Relaxed point defects in ScInNa2S4 (R-3m)

Each is one defect in a periodic cell, named by the atoms that it adds and removes. Nearby atoms may have rearranged, and its site needn't be the most stable one. Unless it was free, the lattice is the bulk crystal's, which may come from another functional.

Sc in place of one S atom (In7Na14S27Sc8, charge +3), relaxed in r2SCAN:
56
Lattice="-9.4769 3.2829 0 -1.8954 9.8487 0 0 -4.3772 -13.1998" pbc="T T T"
S -3.749 -2.189 -11.887
S -9.506 1.055 -11.871
S -3.801 4.342 -11.89
S -7.6 4.402 -11.882
S -9.432 7.663 -11.863
S -5.702 1.133 -11.849
Na -4.175 -0.212 -10.05
Na -9.096 3.03 -10.052
Na -5.733 3.361 -10.025
Na -1.871 3.746 -10.041
Na -3.821 6.476 -10.037
Na -7.48 6.581 -10.026
Na -7.574 0.005 -9.928
Sc -1.893 1.095 -8.512
S -1.892 -1.284 -8.341
S -3.951 2.295 -8.322
S -9.324 5.598 -8.329
S -5.683 5.476 -8.117
S -7.572 2.176 -8.049
S -1.872 5.504 -8.045
S -7.587 8.778 -8.044
In -3.795 4.42 -6.654
In -9.455 1.117 -6.594
In -5.688 1.081 -6.579
In -7.537 4.363 -6.648
In -5.723 7.64 -6.641
In -9.494 7.687 -6.593
In -1.904 1.102 -5.838
S -5.625 3.277 -5.19
S -7.635 6.515 -5.201
S -3.814 6.626 -5.208
S -9.487 9.853 -5.123
S -3.936 -0.096 -4.991
S -9.33 3.223 -5.007
S -1.915 3.462 -5.002
Na -5.698 5.456 -3.388
Na -7.506 2.168 -3.3
Na -3.826 2.263 -3.31
Na -9.417 5.517 -3.284
Na -1.916 5.571 -3.272
Na -3.776 8.649 -3.31
Na -7.716 8.69 -3.313
S -1.889 0.994 -1.573
S -7.568 4.373 -1.493
S -5.78 7.679 -1.546
S -7.51 10.991 -1.529
S -3.722 4.427 -1.381
S -1.893 7.57 -1.358
S -9.564 7.7 -1.357
Sc -1.893 3.012 -0.214
Sc -4.026 6.678 -0.197
Sc -9.259 9.983 -0.181
Sc -5.661 3.351 -0.073
Sc -7.644 6.539 -0.077
Sc -5.684 9.842 -0.073
Sc -11.322 13.081 -0.088

Sc in place of one S atom (In7Na14S27Sc8, charge +5), relaxed in r2SCAN:
56
Lattice="-9.4769 3.2829 0 -1.8954 9.8487 0 0 -4.3772 -13.1998" pbc="T T T"
S -3.729 -2.21 -11.863
S -9.504 1.044 -11.827
S -5.629 1.117 -11.821
S -3.763 4.288 -11.846
S -7.621 4.378 -11.848
S -9.405 7.617 -11.849
Na -4.408 -0.449 -10.001
Na -7.538 0.045 -9.952
Na -8.932 2.913 -9.968
Na -5.643 3.327 -10.013
Na -1.827 4.117 -10.002
Na -7.587 6.463 -10
Na -3.852 6.604 -9.991
Sc -1.994 1.209 -9.354
S -1.944 -0.905 -8.333
S -9.634 5.488 -8.28
S -3.772 2.209 -8.2
S -5.688 5.485 -8.112
S -7.484 2.172 -7.972
S -1.922 5.66 -7.98
S -7.698 8.694 -7.981
In -7.464 4.339 -6.57
In -3.807 4.508 -6.589
In -5.801 7.608 -6.588
In -5.726 1.04 -6.489
In -9.398 1.124 -6.477
In -9.544 7.738 -6.509
In -1.911 1.111 -6.315
S -3.814 -0.038 -5.158
S -9.451 3.313 -5.164
S -1.935 3.334 -5.155
S -7.672 6.49 -5.181
S -3.843 6.682 -5.186
S -5.594 3.273 -5.149
S -9.489 9.856 -5.002
Na -7.559 2.223 -3.264
Na -3.757 2.212 -3.295
Na -5.681 5.442 -3.308
Na -9.45 5.492 -3.25
Na -7.632 8.71 -3.296
Na -3.765 8.692 -3.295
Na -1.914 5.481 -3.243
S -1.874 0.953 -1.54
S -7.559 4.363 -1.458
S -5.777 7.678 -1.531
S -7.469 10.978 -1.533
S -3.694 4.399 -1.376
S -1.874 7.561 -1.374
S -9.543 7.67 -1.357
Sc -1.871 2.98 -0.217
Sc -4.004 6.67 -0.226
Sc -9.232 9.965 -0.223
Sc -5.633 3.33 -0.074
Sc -7.639 6.527 -0.053
Sc -11.304 13.051 -0.073
Sc -5.672 9.816 -0.034

Sc in place of one S atom (In7Na14S27Sc8, charge -1), relaxed in r2SCAN:
56
Lattice="-9.4769 3.2829 0 -1.8954 9.8487 0 0 -4.3772 -13.1998" pbc="T T T"
Sc -0.005 -4.363 -13.169
Sc -5.701 -1.106 -13.191
Sc -1.895 -1.123 -13.189
Sc -7.561 2.189 -13.184
Sc -3.802 2.2 -13.189
Sc -9.453 5.48 -13.18
S -3.797 -2.196 -11.796
S -5.683 1.1 -11.79
S -1.888 1.092 -11.81
S -7.573 4.38 -11.788
S -9.469 1.074 -11.736
S -3.778 4.392 -11.738
S -9.496 7.673 -11.735
Na -3.785 -0.005 -10.035
Na -9.467 3.235 -9.995
Na -5.647 3.321 -9.992
Na -7.631 6.583 -9.992
Na -7.469 0.041 -9.905
Na -1.928 3.172 -9.912
Na -3.879 6.645 -9.911
S -7.426 2.277 -8.267
S -9.492 5.307 -8.264
S -5.83 5.582 -8.259
S -2 -0.993 -8.201
S -3.825 2.019 -8.2
S -7.435 8.798 -8.22
In -9.45 1.212 -7.076
In -3.886 4.327 -7.112
In -9.395 7.603 -7.101
In -7.581 4.388 -6.663
In -5.761 1.031 -6.577
In -1.913 1.191 -6.576
In -5.597 7.631 -6.582
Sc -1.899 5.467 -5.595
S -9.48 3.273 -5.295
S -5.681 3.299 -5.278
S -7.605 6.572 -5.288
S -3.793 -0.003 -5.169
S -1.92 3.132 -4.799
S -3.901 6.665 -4.826
S -9.332 9.898 -4.807
Na -7.618 2.275 -3.352
Na -5.734 5.403 -3.355
Na -3.919 2.172 -3.317
Na -9.387 5.453 -3.348
Na -7.51 8.649 -3.314
Na -3.738 8.863 -3.312
Na -1.887 5.476 -2.817
S -1.89 1.086 -1.394
S -7.587 4.376 -1.415
S -3.827 4.356 -1.372
S -9.442 7.631 -1.364
S -5.68 7.657 -1.403
S -1.892 7.705 -1.362
S -7.589 10.944 -1.401
Sc -5.688 9.848 -0.008

Sc in place of one S atom (In7Na14S27Sc8, charge +2, atomic moments summing to 0.7 μB), relaxed in r2SCAN:
56
Lattice="-9.4769 3.2829 0 -1.8954 9.8487 0 0 -4.3772 -13.1998" pbc="T T T"
Sc -5.681 -1.038 -13.164
Sc -9.506 5.431 -13.185
Sc -0.06 -4.329 -13.138
S -1.929 1.037 -11.861
S -3.808 -2.17 -11.804
S -9.524 1.161 -11.8
S -5.627 1.181 -11.83
S -7.607 4.358 -11.791
S -3.851 4.412 -11.762
S -9.578 7.742 -11.444
Na -2.324 2.899 -10.15
Na -7.488 0.668 -10.139
Na -3.779 -0.046 -9.98
Na -9.538 3.344 -9.951
Na -7.321 6.391 -10.007
Na -3.842 6.63 -9.998
Na -5.69 3.359 -9.905
Sc -9.753 7.92 -8.842
S -7.634 8.866 -8.253
S -9.552 5.592 -8.228
S -1.885 -1.104 -8.11
S -7.573 2.317 -8.038
S -3.747 2.267 -7.954
S -5.667 5.481 -7.991
In -1.838 7.003 -7.245
In -5.587 7.657 -6.596
In -1.905 1.03 -6.533
In -5.766 1.135 -6.548
In -7.652 4.38 -6.503
In -3.977 4.295 -6.338
In -9.524 7.677 -5.974
S -3.864 -0.036 -5.169
S -3.686 6.549 -5.217
S -9.525 3.448 -5.101
S -7.491 6.581 -5.073
S -9.537 9.998 -5.057
S -5.795 3.239 -4.98
S -2.032 3.253 -4.968
Na -3.756 8.769 -3.311
Na -3.873 2.136 -3.171
Na -7.708 2.253 -3.196
Na -9.498 5.447 -3.194
Na -5.685 5.481 -3.218
Na -1.952 5.542 -3.198
Na -7.601 8.844 -3.219
S -9.498 7.695 -1.452
S -5.705 7.699 -1.469
S -1.921 1.075 -1.414
S -3.844 4.384 -1.433
S -1.887 7.714 -1.359
S -7.611 4.367 -1.344
S -7.665 10.991 -1.337
Sc -1.929 3.275 -0.062
Sc -7.59 6.596 -0.058
Sc -3.808 6.609 -0.071
Sc -5.732 9.864 -0.016

Sc in place of one S atom (In7Na14S27Sc8, charge +4, atomic moments summing to 0.4 μB), relaxed in r2SCAN:
56
Lattice="-9.4769 3.2829 0 -1.8954 9.8487 0 0 -4.3772 -13.1998" pbc="T T T"
S -3.764 -2.22 -11.855
S -9.483 1.04 -11.831
S -5.684 1.113 -11.822
S -7.58 4.37 -11.848
S -3.785 4.351 -11.846
S -9.418 7.657 -11.838
Na -4.362 -0.39 -10.048
Na -7.556 0.021 -9.966
Na -8.946 2.936 -10.038
Na -5.631 3.319 -10.02
Na -1.856 4.026 -10.039
Na -7.59 6.472 -10.014
Na -3.846 6.613 -10.004
Sc -1.943 1.156 -9.368
S -1.918 -0.957 -8.271
S -3.756 2.194 -8.217
S -9.589 5.478 -8.249
S -5.685 5.483 -8.115
S -7.501 2.173 -8
S -1.913 5.621 -8.004
S -7.669 8.709 -8.008
In -7.487 4.346 -6.591
In -3.807 4.487 -6.606
In -5.783 7.618 -6.599
In -5.719 1.048 -6.524
In -9.412 1.125 -6.515
In -9.53 7.727 -6.537
In -1.911 1.107 -6.313
S -9.448 3.305 -5.153
S -5.607 3.271 -5.164
S -1.934 3.335 -5.154
S -7.662 6.501 -5.185
S -3.832 6.669 -5.191
S -3.822 -0.033 -5.147
S -9.486 9.852 -5.037
Na -7.565 2.199 -3.254
Na -3.778 2.212 -3.265
Na -5.675 5.45 -3.3
Na -7.624 8.709 -3.262
Na -3.765 8.705 -3.268
Na -9.463 5.5 -3.249
Na -1.908 5.486 -3.23
S -1.881 1.021 -1.52
S -7.566 4.366 -1.482
S -5.723 7.658 -1.506
S -7.527 10.954 -1.506
S -3.719 4.4 -1.383
S -1.882 7.581 -1.372
S -9.535 7.675 -1.363
Sc -1.885 3.066 -0.135
Sc -5.654 3.317 -0.076
Sc -7.615 6.533 -0.069
Sc -3.941 6.64 -0.127
Sc -5.678 9.828 -0.054
Sc -9.303 9.933 -0.129
Sc -11.325 13.084 -0.079

Sc in place of one Na atom (In7Na13S28Sc8, charge +2), loosely relaxed in r2SCAN:
56
Lattice="-9.4769 3.2829 0 -1.8954 9.8487 0 0 -4.3772 -13.1998" pbc="T T T"
S -3.799 -2.164 -11.826
S -9.469 1.112 -11.839
S -5.675 1.078 -11.839
S -1.895 1.092 -11.833
S -7.596 4.355 -11.822
S -3.763 4.375 -11.829
S -9.497 7.662 -11.84
Na -1.878 3.289 -9.95
Na -3.777 6.549 -9.951
Na -7.6 0.005 -9.95
Na -3.78 0.006 -9.944
Na -9.478 3.279 -9.94
Na -5.674 3.281 -9.944
Na -7.594 6.573 -9.941
S -1.9 -1.169 -8.043
S -7.568 2.164 -8.028
S -3.713 2.216 -8.031
S -9.495 5.484 -8.019
S -5.665 5.492 -8.019
S -1.89 5.474 -7.976
S -7.639 8.803 -8.047
In -1.883 1.015 -6.635
In -5.631 1.136 -6.627
In -7.584 4.371 -6.595
In -9.485 7.663 -6.551
In -5.755 7.69 -6.639
In -1.891 7.655 -6.553
In -3.786 4.382 -6.548
S -3.792 -0.008 -5.143
S -9.5 3.289 -5.124
S -5.691 3.263 -5.122
S -7.569 6.575 -5.128
S -1.896 3.39 -4.928
S -3.699 6.5 -4.926
S -9.576 9.799 -4.938
Na -3.821 2.133 -3.278
Na -7.56 2.23 -3.274
Na -9.461 5.423 -3.278
Na -5.74 5.474 -3.272
Na -7.536 8.762 -3.274
Na -3.825 8.789 -3.276
Sc -1.901 5.462 -3.243
S -3.708 4.425 -1.567
S -1.898 7.555 -1.569
S -9.561 7.709 -1.566
S -1.902 1.088 -1.442
S -7.586 4.372 -1.447
S -5.695 7.663 -1.441
S -7.586 10.944 -1.438
Sc -0.016 0.047 -0.03
Sc -5.724 3.247 -0.026
Sc -1.904 3.271 -0.022
Sc -7.535 6.549 -0.028
Sc -3.801 6.576 -0.021
Sc -9.467 9.847 -0.017
Sc -5.689 9.851 -0.017

Sc in place of one Na atom (In7Na13S28Sc8, charge +1, atomic moments summing to 0.6 μB), loosely relaxed in r2SCAN:
56
Lattice="-9.4769 3.2829 0 -1.8954 9.8487 0 0 -4.3772 -13.1998" pbc="T T T"
S -3.799 -2.163 -11.812
S -9.478 1.112 -11.833
S -5.686 1.093 -11.813
S -1.901 1.094 -11.828
S -7.598 4.36 -11.814
S -3.782 4.374 -11.812
S -9.498 7.66 -11.825
Na -7.598 0.001 -9.97
Na -3.786 0.011 -9.963
Na -9.484 3.28 -9.956
Na -5.672 3.288 -9.961
Na -1.892 3.285 -9.968
Na -3.779 6.546 -9.976
Na -7.592 6.574 -9.962
S -1.902 -1.161 -8.036
S -7.568 2.166 -8.03
S -3.722 2.211 -8.028
S -9.493 5.483 -8.028
S -5.662 5.49 -8.02
S -1.899 5.48 -8.002
S -7.63 8.798 -8.047
In -1.881 1.036 -6.62
In -5.644 1.129 -6.615
In -7.583 4.375 -6.591
In -9.491 7.664 -6.552
In -5.746 7.682 -6.624
In -3.778 4.381 -6.546
In -11.366 10.934 -6.55
S -3.792 -0.005 -5.136
S -9.5 3.291 -5.118
S -5.689 3.262 -5.119
S -7.563 6.57 -5.121
S -9.573 9.794 -4.955
S -1.894 3.391 -4.945
S -3.706 6.506 -4.939
Na -3.809 2.135 -3.26
Na -7.555 2.226 -3.265
Na -9.459 5.429 -3.269
Na -5.739 5.477 -3.264
Na -7.54 8.76 -3.265
Na -3.827 8.787 -3.267
Sc -1.912 5.469 -3.174
S -3.733 4.397 -1.56
S -1.885 7.589 -1.565
S -9.554 7.702 -1.569
S -1.894 1.08 -1.452
S -7.578 4.377 -1.459
S -5.696 7.659 -1.456
S -7.578 10.938 -1.449
Sc -3.79 6.568 -0.053
Sc -0.014 0.018 -0.033
Sc -5.707 3.265 -0.033
Sc -1.902 3.27 -0.029
Sc -7.533 6.538 -0.018
Sc -5.685 9.846 -0.022
Sc -9.462 9.854 -0.02

In in place of one S atom (In8Na14S27Sc7, charge +1, atomic moments summing to 1.1 μB), loosely relaxed in r2SCAN:
56
Lattice="-9.4769 3.2829 0 -1.8954 9.8487 0 0 -4.3772 -13.1998" pbc="T T T"
S -3.835 -2.168 -11.828
S -9.483 1.097 -11.793
S -5.648 1.114 -11.818
S -1.889 1.055 -11.822
S -7.587 4.384 -11.785
S -3.796 4.379 -11.798
S -9.483 7.666 -11.799
Na -3.989 6.654 -10.155
Na -7.414 0.111 -10.108
Na -1.934 3.095 -10.126
Na -3.786 -0.036 -9.965
Na -9.467 3.269 -9.96
Na -5.677 3.308 -9.963
Na -7.64 6.582 -9.966
In -1.942 5.495 -8.279
S -1.849 -1.166 -8.101
S -3.807 2.111 -8.106
S -7.594 2.232 -8.066
S -5.722 5.516 -8.098
S -9.556 5.624 -8.027
S -7.702 8.718 -8.014
In -5.69 1.077 -6.623
In -1.921 1.114 -6.627
In -7.567 4.394 -6.637
In -5.625 7.658 -6.608
In -3.887 4.314 -6.488
In -9.433 1.182 -6.408
In -9.303 7.588 -6.267
S -3.775 -0.014 -5.166
S -5.704 3.245 -5.122
S -9.474 3.349 -5.127
S -1.87 3.285 -5.061
S -3.796 6.583 -5.056
S -7.468 6.495 -5.035
S -9.411 9.843 -5.015
Na -7.587 2.211 -3.212
Na -3.792 2.161 -3.247
Na -5.649 5.444 -3.198
Na -9.47 5.461 -3.196
Na -1.905 5.479 -3.22
Na -7.531 8.756 -3.205
Na -3.803 8.77 -3.24
S -1.906 1.085 -1.427
S -7.586 4.382 -1.423
S -3.794 4.369 -1.448
S -9.467 7.659 -1.439
S -5.688 7.66 -1.429
S -1.892 7.667 -1.434
S -7.585 10.941 -1.438
Sc -0.004 0.001 -0.007
Sc -5.698 3.285 -0.036
Sc -1.897 3.278 -0.044
Sc -7.583 6.576 -0.009
Sc -3.781 6.567 -0.039
Sc -9.47 9.849 -0.023
Sc -5.701 9.843 -0.02

In in place of one S atom (In8Na14S27Sc7, charge +3), loosely relaxed in r2SCAN:
56
Lattice="-9.4769 3.2829 0 -1.8954 9.8487 0 0 -4.3772 -13.1998" pbc="T T T"
Sc -9.466 -1.07 -13.191
S -5.566 1.179 -11.875
S -3.799 -2.166 -11.79
S -9.472 1.123 -11.787
S -1.878 1.077 -11.823
S -7.571 4.387 -11.777
S -3.765 4.406 -11.778
S -9.484 7.699 -11.721
Na -7.343 0.278 -10.387
Na -1.977 3.1 -10.134
Na -5.662 3.334 -10.05
Na -3.883 6.623 -10.082
Na -3.784 0.007 -10.043
Na -9.499 3.295 -10.034
Na -7.592 6.561 -10.016
In -10.559 8.832 -8.301
S -1.931 -1.127 -8.078
S -7.763 2.071 -8.096
S -3.837 2.227 -8.086
S -7.838 8.699 -8.089
S -5.694 5.452 -8.05
S -9.542 5.603 -7.978
In -5.75 1.027 -6.651
In -1.996 1.111 -6.627
In -7.607 4.337 -6.619
In -5.663 7.614 -6.598
In -0.129 -1.933 -6.387
In -4.029 4.246 -6.45
In -9.3 7.368 -6.083
S -3.867 -0.065 -5.215
S -3.761 6.494 -5.192
S -9.615 9.75 -5.238
S -5.829 3.14 -5.127
S -2.021 3.289 -5.12
S -9.543 3.415 -5.075
S -7.416 6.434 -4.971
Na -3.805 2.138 -3.175
Na -1.91 5.483 -3.164
Na -7.544 8.791 -3.161
Na -3.814 8.777 -3.189
Na -7.602 2.212 -3.149
Na -5.635 5.426 -3.113
Na -9.472 5.459 -3.09
S -3.771 4.371 -1.45
S -1.894 1.096 -1.419
S -7.566 4.386 -1.401
S -9.459 7.684 -1.448
S -5.663 7.689 -1.45
S -1.86 7.694 -1.443
S -7.586 10.962 -1.412
Sc -3.733 6.606 -0.068
Sc -5.659 3.301 -0.018
Sc -1.89 3.288 -0.032
Sc -7.557 6.609 -0.048
Sc -9.459 9.859 0.001
Sc -5.678 9.861 -0.003

In in place of one S atom (In8Na14S27Sc7, charge -1), relaxed in r2SCAN:
56
Lattice="-9.4769 3.2829 0 -1.8954 9.8487 0 0 -4.3772 -13.1998" pbc="T T T"
S -3.816 -2.18 -11.826
S -9.485 1.105 -11.821
S -5.652 1.109 -11.815
S -1.89 1.057 -11.834
S -7.589 4.381 -11.783
S -3.807 4.36 -11.83
S -9.476 7.659 -11.836
Na -7.413 0.095 -10.051
Na -1.977 3.095 -10.089
Na -3.988 6.573 -10.089
Na -3.753 -0.122 -9.91
Na -9.494 3.257 -9.878
Na -5.655 3.289 -9.864
Na -7.725 6.619 -9.918
In -1.899 5.475 -8.327
S -3.794 1.958 -8.156
S -5.9 5.548 -8.181
S -1.794 -1.299 -8.061
S -7.598 2.202 -8.065
S -9.617 5.554 -8.078
S -7.595 8.756 -8.011
In -7.621 4.422 -6.676
In -5.673 1.101 -6.607
In -1.906 1.107 -6.603
In -3.796 4.403 -6.619
In -5.639 7.625 -6.604
In -9.46 7.778 -6.331
In -11.274 10.863 -6.306
S -5.666 3.329 -5.199
S -3.752 -0.001 -5.146
S -9.457 3.31 -5.13
S -7.567 6.562 -5.095
S -1.839 3.217 -4.971
S -3.849 6.667 -4.917
S -9.283 9.961 -4.809
Na -3.819 2.191 -3.319
Na -9.453 5.458 -3.258
Na -5.69 5.466 -3.278
Na -1.9 5.471 -3.286
Na -3.795 8.818 -3.26
Na -7.547 2.295 -3.239
Na -7.477 8.728 -3.237
S -3.801 4.373 -1.453
S -1.905 1.088 -1.428
S -7.584 4.391 -1.427
S -9.461 7.662 -1.442
S -5.695 7.658 -1.422
S -1.887 7.671 -1.438
S -7.567 10.948 -1.427
Sc -1.888 3.28 -0.05
Sc -0.009 0 -0.014
Sc -5.686 3.285 -0.031
Sc -7.588 6.579 -0.002
Sc -3.786 6.563 -0.048
Sc -9.467 9.85 -0.036
Sc -5.7 9.838 -0.017

In in place of one S atom (In8Na14S27Sc7, charge -3), loosely relaxed in r2SCAN:
56
Lattice="-9.4769 3.2829 0 -1.8954 9.8487 0 0 -4.3772 -13.1998" pbc="T T T"
Sc -5.695 5.46 -13.196
S -3.803 -2.174 -11.81
S -9.482 1.105 -11.824
S -5.667 1.119 -11.817
S -1.892 1.077 -11.827
S -7.594 4.379 -11.787
S -3.793 4.368 -11.811
S -9.475 7.663 -11.827
Na -7.421 0.093 -9.997
Na -1.918 3.119 -9.994
Na -3.928 6.64 -9.988
Na -3.781 -0.015 -9.899
Na -9.462 3.168 -9.866
Na -5.604 3.359 -9.861
Na -7.712 6.62 -9.871
S -7.45 2.258 -8.158
S -9.52 5.324 -8.163
In -1.852 5.482 -8.204
S -5.836 5.581 -8.169
S -1.946 -1.061 -8.107
S -3.814 2.074 -8.125
S -7.497 8.783 -8.122
In -7.593 4.384 -6.71
In -5.708 1.059 -6.634
In -1.916 1.118 -6.623
In -5.643 7.656 -6.623
In -3.736 4.41 -6.512
In -9.524 7.689 -6.418
In -11.349 10.887 -6.434
S -5.687 3.323 -5.175
S -3.791 -0.004 -5.142
S -9.445 3.285 -5.14
S -7.598 6.531 -5.139
S -1.921 3.074 -4.845
S -3.939 6.683 -4.84
S -9.281 9.948 -4.823
Na -1.9 5.461 -3.374
Na -3.89 2.134 -3.304
Na -7.568 2.275 -3.284
Na -9.441 5.428 -3.277
Na -5.736 5.443 -3.294
Na -7.487 8.694 -3.291
Na -3.789 8.856 -3.294
S -1.902 1.075 -1.408
S -7.581 4.38 -1.42
S -3.802 4.367 -1.447
S -9.463 7.663 -1.446
S -5.694 7.664 -1.421
S -1.89 7.668 -1.441
S -7.569 10.938 -1.415
Sc -5.679 3.28 -0.02
Sc -1.888 3.285 -0.044
Sc -7.587 6.584 -0.009
Sc -3.787 6.564 -0.045
Sc -1.903 9.84 -0.005
Sc -9.471 9.852 -0.03

In in place of one S atom (In8Na14S27Sc7, charge +2, atomic moments summing to 0.6 μB), loosely relaxed in r2SCAN:
56
Lattice="-9.4769 3.2829 0 -1.8954 9.8487 0 0 -4.3772 -13.1998" pbc="T T T"
Sc -0.009 -4.365 -13.191
Sc -5.681 -1.089 -13.194
S -1.902 1.045 -11.855
S -3.787 -2.183 -11.794
S -9.493 1.13 -11.826
S -5.624 1.155 -11.848
S -7.592 4.372 -11.796
S -3.805 4.388 -11.799
S -9.488 7.675 -11.745
Na -7.461 0.331 -10.263
Na -2.071 3.043 -10.206
Na -3.802 -0.021 -10.015
Na -9.512 3.305 -10.007
Na -5.69 3.332 -10.012
Na -7.55 6.549 -10.006
Na -3.783 6.582 -10.038
In -10.295 8.245 -8.386
S -7.633 8.809 -8.183
S -1.873 -1.14 -8.095
S -7.683 2.149 -8.075
S -3.778 2.28 -8.062
S -9.536 5.548 -8.104
S -5.653 5.466 -8.065
In -5.708 7.673 -6.675
In -5.73 1.062 -6.635
In -1.939 1.111 -6.638
In -7.617 4.405 -6.645
In -9.492 1.296 -6.449
In -3.978 4.267 -6.425
In -9.48 7.587 -5.837
S -3.832 -0.035 -5.209
S -3.731 6.518 -5.239
S -5.818 3.221 -5.114
S -9.528 3.416 -5.109
S -2.068 3.208 -4.966
S -7.474 6.511 -5.022
S -9.518 9.979 -5.003
Na -3.873 2.131 -3.176
Na -5.677 5.437 -3.168
Na -1.959 5.509 -3.163
Na -7.535 8.811 -3.17
Na -3.819 8.774 -3.245
Na -7.609 2.242 -3.145
Na -9.486 5.426 -3.117
S -9.476 7.678 -1.469
S -5.681 7.68 -1.455
S -1.915 1.073 -1.431
S -7.582 4.376 -1.398
S -3.815 4.368 -1.449
S -1.894 7.69 -1.433
S -7.601 10.955 -1.4
Sc -1.91 3.27 -0.06
Sc -7.583 6.595 -0.056
Sc -3.779 6.581 -0.067
Sc -9.481 9.851 -0.013
Sc -5.697 9.857 -0.003

In in place of one S atom (In8Na14S27Sc7, charge -2, atomic moments summing to 0.6 μB), loosely relaxed in r2SCAN:
56
Lattice="-9.4769 3.2829 0 -1.8954 9.8487 0 0 -4.3772 -13.1998" pbc="T T T"
S -3.806 -2.176 -11.814
S -9.482 1.102 -11.822
S -5.657 1.114 -11.818
S -1.887 1.072 -11.831
S -7.59 4.381 -11.788
S -3.796 4.365 -11.818
S -9.472 7.659 -11.834
Na -7.405 0.074 -10.018
Na -1.93 3.111 -10.033
Na -3.954 6.614 -10.014
Na -3.75 -0.054 -9.891
Na -9.474 3.203 -9.869
Na -7.714 6.615 -9.876
Na -5.632 3.324 -9.849
In -1.869 5.468 -8.254
S -5.86 5.558 -8.168
S -1.874 -1.15 -8.063
S -3.797 2.044 -8.138
S -7.527 2.203 -8.107
S -9.548 5.381 -8.133
S -7.501 8.778 -8.084
In -7.612 4.394 -6.701
In -5.684 1.079 -6.626
In -1.914 1.117 -6.614
In -5.646 7.644 -6.615
In -3.767 4.409 -6.54
In -9.508 7.738 -6.421
In -11.329 10.879 -6.365
S -5.693 3.327 -5.189
S -3.779 -0.001 -5.141
S -9.453 3.294 -5.129
S -7.598 6.556 -5.136
S -1.893 3.129 -4.904
S -3.902 6.682 -4.872
S -9.299 9.969 -4.835
Na -3.866 2.161 -3.323
Na -7.561 2.283 -3.265
Na -9.447 5.444 -3.278
Na -5.717 5.451 -3.295
Na -1.898 5.461 -3.345
Na -7.492 8.72 -3.279
Na -3.796 8.846 -3.279
S -1.907 1.088 -1.417
S -7.583 4.385 -1.422
S -3.802 4.37 -1.45
S -9.463 7.662 -1.446
S -5.698 7.662 -1.42
S -1.891 7.67 -1.439
S -7.566 10.943 -1.418
Sc -5.68 3.283 -0.025
Sc -1.889 3.285 -0.042
Sc -7.59 6.581 -0.004
Sc -3.786 6.564 -0.045
Sc -5.695 9.838 -0.002
Sc -1.905 9.845 -0.01
Sc -9.468 9.851 -0.036

In in place of one Na atom (In8Na13S28Sc7, charge +2), loosely relaxed in r2SCAN:
56
Lattice="-9.4769 3.2829 0 -1.8954 9.8487 0 0 -4.3772 -13.1998" pbc="T T T"
S -3.802 -2.168 -11.816
S -9.47 1.109 -11.832
S -5.68 1.079 -11.828
S -1.894 1.095 -11.804
S -7.592 4.354 -11.813
S -3.764 4.378 -11.817
S -9.493 7.663 -11.834
Na -7.607 0.005 -9.953
Na -3.785 0.005 -9.954
Na -1.871 3.296 -9.951
Na -3.777 6.542 -9.956
Na -9.478 3.277 -9.942
Na -5.676 3.285 -9.949
Na -7.595 6.57 -9.947
S -7.637 8.806 -8.055
S -1.908 -1.168 -8.048
S -7.565 2.17 -8.032
S -3.712 2.211 -8.045
S -9.491 5.475 -8.023
S -5.671 5.492 -8.029
S -1.889 5.473 -8
In -1.879 1.007 -6.642
In -5.623 1.149 -6.637
In -7.58 4.373 -6.586
In -3.791 4.383 -6.573
In -9.486 7.656 -6.571
In -5.769 7.689 -6.645
In -11.362 10.938 -6.573
S -3.801 -0.003 -5.152
S -9.501 3.282 -5.125
S -5.688 3.266 -5.123
S -7.574 6.577 -5.127
S -1.9 3.388 -4.956
S -3.696 6.498 -4.951
S -9.577 9.79 -4.958
Na -3.821 2.145 -3.262
Na -7.56 2.223 -3.268
Na -9.459 5.427 -3.269
Na -5.738 5.477 -3.263
In -1.899 5.461 -3.289
Na -7.539 8.755 -3.259
Na -3.822 8.792 -3.266
S -3.717 4.425 -1.543
S -1.896 7.567 -1.543
S -9.556 7.703 -1.542
S -1.901 1.095 -1.436
S -7.584 4.372 -1.442
S -5.688 7.661 -1.435
S -7.587 10.94 -1.433
Sc -0.017 0.048 -0.031
Sc -5.722 3.247 -0.021
Sc -1.906 3.278 -0.005
Sc -7.532 6.548 -0.026
Sc -3.795 6.578 -0.001
Sc -9.467 9.844 -0.002
Sc -5.688 9.849 -0.014

In in place of one Na atom (In8Na13S28Sc7, charge +1, atomic moments summing to 0.7 μB), relaxed in r2SCAN:
56
Lattice="-9.4769 3.2829 0 -1.8954 9.8487 0 0 -4.3772 -13.1998" pbc="T T T"
Sc -1.901 -1.1 -13.192
Sc -3.796 2.195 -13.188
Sc -9.47 5.469 -13.188
S -3.798 -2.182 -11.797
S -9.472 1.102 -11.8
S -5.683 1.087 -11.799
S -1.894 1.094 -11.789
S -7.583 4.364 -11.795
S -3.779 4.38 -11.797
S -9.486 7.664 -11.803
Na -3.786 0.004 -9.952
Na -7.581 0.004 -9.947
Na -9.476 3.28 -9.942
Na -5.685 3.285 -9.947
Na -1.884 3.287 -9.945
Na -7.59 6.568 -9.943
Na -3.784 6.556 -9.946
S -1.898 -1.118 -8.072
S -7.573 2.183 -8.068
S -3.759 2.198 -8.076
S -9.48 5.47 -8.059
S -5.683 5.481 -8.06
S -7.598 8.774 -8.075
S -1.89 5.476 -8.04
In -9.473 1.109 -6.608
In -5.656 1.122 -6.62
In -1.891 1.055 -6.618
In -7.585 4.37 -6.591
In -3.803 4.371 -6.612
In -9.47 7.648 -6.61
In -5.721 7.673 -6.619
S -3.793 -0.005 -5.137
S -9.49 3.273 -5.117
S -5.681 3.284 -5.124
S -1.902 3.306 -5.061
S -3.768 6.541 -5.06
S -7.592 6.567 -5.126
S -9.502 9.83 -5.067
Na -7.567 2.212 -3.266
Na -3.816 2.159 -3.261
Na -9.464 5.443 -3.264
Na -5.725 5.475 -3.26
In -1.898 5.464 -3.318
Na -7.55 8.749 -3.262
Na -3.817 8.778 -3.26
S -3.764 4.398 -1.462
S -1.898 7.618 -1.464
S -9.509 7.679 -1.462
S -1.899 1.096 -1.427
S -7.585 4.372 -1.427
S -5.688 7.657 -1.423
S -7.588 10.939 -1.423
Sc -0.01 0.028 -0.007
Sc -5.707 3.262 -0.007
Sc -7.553 6.553 -0.006
Sc -5.686 9.848 -0.006
